Relaxed point defects in Ag2InBSe4 (I-4)

Each is one defect in a periodic cell, named by the atoms that it adds and removes. Nearby atoms may have rearranged, and its site needn't be the most stable one. Unless it was free, the lattice is the bulk crystal's, which may come from another functional.

One interstitial Mg atom (Ag12B6In6MgSe24, charge +2), relaxed in HSE06:
49
Lattice="-8.8931 2.9644 -5.3455 -2.9644 8.8931 5.3455 2.9644 8.8931 -5.3455" pbc="T T T"
Ag -5.854 11.826 -10.628
Ag -5.934 8.964 -8.08
B -2.907 11.855 -7.952
Ag -5.999 14.846 -8.021
Se -7.619 10.655 -6.862
Se -4.175 13.087 -6.926
Se -1.746 10.634 -6.802
Se -7.688 16.566 -6.833
In -5.896 5.969 -5.39
Ag -8.771 8.874 -5.377
Ag -2.988 8.83 -5.255
In -0.022 11.815 -5.275
In -5.859 11.867 -5.348
Ag -8.866 14.712 -5.347
Ag -2.969 14.664 -5.281
In -5.917 17.703 -5.301
Mg -1.867 4.514 -3.87
Se -1.104 7.563 -3.889
Se -4.615 4.242 -3.816
Se -7.131 7.615 -3.813
Se -4.714 10.129 -3.77
Se 1.229 10.066 -3.826
Se -7.069 13.584 -3.799
Se -1.187 13.567 -3.766
Se -4.661 16 -3.763
Se -7.026 19.541 -3.822
Ag -3.39 6.64 -3.033
Ag -8.943 11.9 -2.84
B -5.996 8.932 -2.667
B 0.038 8.87 -2.642
Ag -3.02 11.908 -2.622
B -5.927 14.842 -2.612
Se -1.107 16.153 -1.661
Se -7.344 10.082 -1.65
Se -1.234 10.074 -1.583
Se -7.164 16.087 -1.562
Se -1.147 4.092 -1.46
Se -10.554 13.549 -1.516
Se -4.906 7.785 -1.357
Se -4.725 13.635 -1.341
In -2.691 14.882 -0.174
In -2.915 8.848 -0.049
Ag -6.064 11.515 -0.037
Se -1.704 7.101 1.433
Se -4.114 10.602 1.543
Se -1.723 13.063 1.516
B -2.893 5.931 2.647
Ag -6.015 8.97 2.631
B -2.875 11.795 2.744

One interstitial Mg atom (Ag12B6In6MgSe24, charge +1, atomic moments summing to 0.7 μB), relaxed in HSE06:
49
Lattice="-8.8931 2.9644 -5.3455 -2.9644 8.8931 5.3455 2.9644 8.8931 -5.3455" pbc="T T T"
Se -4.155 10.646 -9.059
Ag -6.14 8.658 -7.951
Ag -6.086 14.868 -7.952
Se -4.194 13.143 -6.905
Se -7.666 10.688 -6.833
Se -1.822 10.664 -6.77
Se -7.721 16.68 -6.827
Ag -8.718 8.719 -5.515
Ag -8.769 14.725 -5.412
In -5.938 5.864 -5.303
Ag -3.023 8.783 -5.261
In -0.049 11.835 -5.302
In -5.86 11.889 -5.333
In -5.955 17.83 -5.286
Ag -8.858 20.697 -5.317
Ag -2.962 14.731 -5.247
Se -4.586 4.143 -3.856
Se -1.107 7.588 -3.888
Se -7.167 7.596 -3.784
Se -4.728 10.116 -3.776
Se 1.181 10.075 -3.812
Se -7.145 13.541 -3.774
Se -1.202 13.554 -3.767
Se -4.806 15.995 -3.837
Ag -3.383 6.424 -3.025
Ag -8.978 11.747 -2.841
Ag -3.284 17.842 -2.75
B -6.006 8.915 -2.662
B -5.895 3.018 -2.624
B -0.057 8.889 -2.617
B -5.993 14.802 -2.602
Ag -3.158 11.976 -2.524
Se -1.198 16.224 -1.89
Se -1.194 4.011 -1.55
Se -7.247 10.124 -1.565
Se -1.29 10.129 -1.566
Se -10.562 13.443 -1.494
Se -7.247 16.031 -1.509
Se -4.861 7.746 -1.416
Se -4.61 13.881 -1.372
Ag -5.621 11.706 -0.35
In -2.935 8.847 -0.023
In -1.693 15.482 0.538
Mg -4.387 13.667 1.244
Se -1.664 7.023 1.298
Se -1.904 12.806 1.417
Se -4.235 10.474 1.567
B -2.912 5.988 2.572
B -2.943 11.611 2.754

One interstitial Mg atom (Ag12B6In6MgSe24), relaxed in HSE06:
49
Lattice="-8.8931 2.9644 -5.3455 -2.9644 8.8931 5.3455 2.9644 8.8931 -5.3455" pbc="T T T"
Ag -5.931 11.864 -10.632
Se -4.147 10.699 -9.03
Ag -6.073 14.854 -7.948
Ag -6.155 8.751 -7.784
Se -4.184 13.157 -6.88
Se -7.727 16.693 -6.876
Se -7.729 10.714 -6.749
Se -1.848 10.662 -6.745
Ag -8.714 8.604 -5.588
In -5.949 5.837 -5.314
In -0.064 11.815 -5.285
In -5.887 11.918 -5.327
In -6.015 17.862 -5.289
Ag -3.016 8.752 -5.208
Ag -2.965 14.786 -5.231
Se -1.046 7.581 -3.933
Se -4.86 16.009 -3.858
Se -4.563 4.178 -3.826
Se -7.17 7.585 -3.79
Se -4.757 10.125 -3.79
Se 1.171 10.081 -3.773
Se -7.191 13.579 -3.8
Se -1.211 13.561 -3.789
Ag -3.298 6.47 -3.066
Ag -8.958 11.702 -2.876
Ag -3.351 17.838 -2.751
B -6.014 8.914 -2.664
B -5.868 3.046 -2.616
B -0.079 8.874 -2.616
B -6.026 14.809 -2.612
Ag -3.163 11.97 -2.518
Se -1.202 16.262 -2.005
Se -1.228 3.91 -1.566
Se -1.315 10.132 -1.568
Se -4.848 7.732 -1.455
Se -7.235 10.127 -1.541
Se -10.552 13.36 -1.492
Se -7.261 16.034 -1.493
Se -4.624 13.888 -1.402
Ag -5.606 11.753 -0.31
In -2.944 8.831 -0.024
Ag -0.004 11.865 -0.044
In -1.304 15.362 0.466
Se -1.633 6.989 1.221
Mg -4.223 13.776 1.222
Se -4.295 10.406 1.547
Se -1.912 12.75 1.595
B -2.921 6.029 2.513
B -2.981 11.485 2.744
